Relaxed structures from a DFT study of an ordered monolayer of the thiol C11H24S (R-SH → RS* + H*, R = undecyl, H* on a surface anion) on bare α-Al2O3(0001)

They can include metastable forms, forms that only their symmetry keeps from distorting, and reference structures, such as a clean host or a free molecule. Many lattices were held, and may come from another functional. Learned potentials proposed many of the starting structures, and made any amorphous part.

A slab (16 Al, 11 C, 24 H, 24 O and 1 S atoms), relaxed in rev-vdW-DF2 with the first 10 atoms held:
76
Lattice="2.6948 7.7793 0 -4.4914 1.5559 0 0 0 42" pbc="T T F"
Al -4.49 1.556 1
Al -0.897 4.668 1
O -1.574 0.59 1.137
O -3.192 2.625 1.137
O -0.621 3.009 1.137
O -2.472 5.258 1.137
O 0.401 5.737 1.137
O -1.519 7.677 1.137
Al -3.592 4.149 2.002
Al 0.001 7.261 2.002
Al -1.794 2.074 2.301
Al 1.797 5.188 2.3
O -0.216 1.621 3.303
O -2.195 3.672 3.296
O 0.619 4.046 3.303
O -1.117 6.289 3.301
O 1.402 6.78 3.295
O -0.282 8.711 3.301
Al -0.9 4.667 4.179
Al -1.793 9.329 4.195
Al 0.901 2.605 4.641
Al -0.003 7.255 4.623
O -3.367 2.531 5.508
O -0.642 3.232 5.492
O -2.281 5.14 5.537
O 0.238 5.637 5.498
O -1.508 7.895 5.525
O 1.311 8.256 5.492
Al -1.786 2.041 6.396
Al -2.686 6.751 6.533
Al 0.008 0.046 6.822
Al -0.855 4.706 6.755
O -0.404 1.618 7.645
O -2.946 1.184 7.68
O -2.049 3.591 7.747
O 0.62 4.236 7.654
O -1.278 6.205 7.679
O 1.572 6.71 7.705
Al -0.007 7.3 8.028
Al 0.817 2.656 8.349
H -1.693 3.064 8.501
H 1.743 5.148 9.621
H -0.193 6.936 10.158
H -1.215 8.436 10.233
H -1.188 4.755 10.265
S -3.502 4.016 10.557
C -2.302 6.586 10.618
C -1.038 7.453 10.711
C -2.039 5.104 10.876
H -1.934 1.46 11.352
H 1.453 5.408 11.355
H -1.77 4.914 11.927
C -0.548 7.691 12.144
C -2.039 0.859 12.275
H 1.594 8.061 12.374
H -0.339 6.725 12.637
H -1.408 8.125 12.69
H -0.503 2.994 12.78
H -3.029 2.513 13.209
C -2.193 1.831 13.452
C -0.936 2.654 13.739
H 0.582 4.904 13.908
H -0.169 2.004 14.202
H -1.933 4.525 14.154
H -2.496 1.278 14.361
C -1.175 3.872 14.63
C 0.1 4.679 14.882
H 1.664 7.01 14.928
H -0.846 6.611 15.07
H 0.827 4.056 15.437
H -1.615 3.559 15.598
C -0.131 5.988 15.638
C 1.158 6.773 15.881
H 0.964 7.726 16.399
H 1.866 6.193 16.495
H -0.621 5.768 16.605
